Relaxed crystal structures

ZrNi3Zn9 (C2/m), relaxed in r2SCAN:
{"group": "C2/m", "cell": {"a": 4.912, "b": 11.969, "c": 6.455, "beta": 111.72}, "sites": [["Zr", "2a", 0, 0, 0], ["Ni", "2c", 0, 0, 0.5], ["Ni", "4e", 0.25, 0.25, 0], ["Zn", "2d", 0, 0.5, 0.5], ["Zn", "8j", 0.1088, 0.3904, 0.2123], ["Zn", "8j", 0.1546, 0.1748, 0.3369]]}

NiZnP (F-43m), relaxed in r2SCAN:
{"group": "F-43m", "cell": {"a": 5.442}, "sites": [["P", "4a", 0, 0, 0], ["Zn", "4b", 0.5, 0.5, 0.5], ["Ni", "4c", 0.25, 0.25, 0.25]]}

NiPt3Zn4 (I4/mmm), relaxed in r2SCAN:
{"group": "I4/mmm", "cell": {"a": 5.62, "c": 6.901}, "sites": [["Ni", "2a", 0, 0, 0], ["Pt", "2b", 0, 0, 0.5], ["Pt", "4c", 0, 0.5, 0], ["Zn", "8f", 0.25, 0.25, 0.25]]}

Ni4Zn5As4 (P-43m), relaxed in r2SCAN:
{"group": "P-43m", "cell": {"a": 5.73}, "sites": [["Zn", "1a", 0, 0, 0], ["Ni", "1b", 0.5, 0.5, 0.5], ["Ni", "3d", 0.5, 0, 0], ["As", "4e", 0.2612, 0.2612, 0.2612], ["Zn", "4e", 0.7407, 0.7407, 0.7407]]}

Ni4Zn6Si2H (Fd-3m), relaxed in r2SCAN:
{"group": "Fd-3m", "origin": 2, "cell": {"a": 10.694}, "sites": [["Si", "16d", 0.5, 0.5, 0.5], ["Ni", "32e", 0.2865, 0.2865, 0.2865], ["Zn", "48f", 0.3141, 0.125, 0.125], ["H", "8b", 0.375, 0.375, 0.375]]}

NiZnAs (F-43m), relaxed in revTPSS:
{"group": "F-43m", "cell": {"a": 5.593}, "sites": [["As", "4a", 0, 0, 0], ["Zn", "4b", 0.5, 0.5, 0.5], ["Ni", "4c", 0.25, 0.25, 0.25]]}

NiZnAs (P4/nmm), relaxed in r2SCAN:
{"group": "P4/nmm", "origin": 2, "cell": {"a": 3.944, "c": 5.526}, "sites": [["Ni", "2a", 0.75, 0.25, 0], ["Zn", "2c", 0.25, 0.25, 0.2923], ["As", "2c", 0.25, 0.25, 0.7404]]}

NiZnP (P4/nmm), relaxed in r2SCAN:
{"group": "P4/nmm", "origin": 2, "cell": {"a": 3.809, "c": 5.381}, "sites": [["Ni", "2a", 0.75, 0.25, 0], ["Zn", "2c", 0.25, 0.25, 0.3182], ["P", "2c", 0.25, 0.25, 0.7554]]}

NiZnAs (P-43m), relaxed in r2SCAN:
{"group": "P-43m", "cell": {"a": 5.567}, "sites": [["Ni", "1a", 0, 0, 0], ["Ni", "3d", 0.5, 0, 0], ["Zn", "4e", 0.2774, 0.2774, 0.2774], ["As", "4e", 0.7464, 0.7464, 0.7464]]}

Ni4Zn4As4H (Cm), relaxed in r2SCAN:
{"group": "Cm", "cell": {"a": 7.844, "b": 7.886, "c": 5.797, "beta": 91.22}, "sites": [["Ni", "2a", 0, 0, 0], ["Ni", "2a", 0.0056, 0, 0.5032], ["Ni", "4b", 0.246, 0.2406, 0.0191], ["Zn", "2a", 0.283, 0, 0.2989], ["Zn", "2a", 0.7127, 0, 0.258], ["Zn", "4b", 0.4915, 0.2321, 0.7374], ["As", "2a", 0.2544, 0, 0.7591], ["As", "2a", 0.7242, 0, 0.813], ["As", "4b", 0.0001, 0.2513, 0.2697], ["H", "2a", 0.8044, 0, 0.5283]]}

NiZnAs (Pnma), relaxed in r2SCAN:
{"group": "Pnma", "cell": {"a": 6.925, "b": 3.912, "c": 6.423}, "sites": [["Zn", "4c", -0.0015, 0.25, 0.6993], ["Ni", "4c", 0.0992, 0.25, 0.0707], ["As", "4c", 0.7473, 0.25, 0.0863]]}

NiZnAs (P-42m), relaxed in r2SCAN:
{"group": "P-42m", "cell": {"a": 5.571, "c": 5.656}, "sites": [["Ni", "1a", 0, 0, 0], ["Ni", "1b", 0.5, 0.5, 0.5], ["Ni", "2e", 0.5, 0, 0], ["Zn", "4n", 0.2238, 0.2238, 0.3017], ["As", "4n", 0.7357, 0.7357, 0.7604]]}
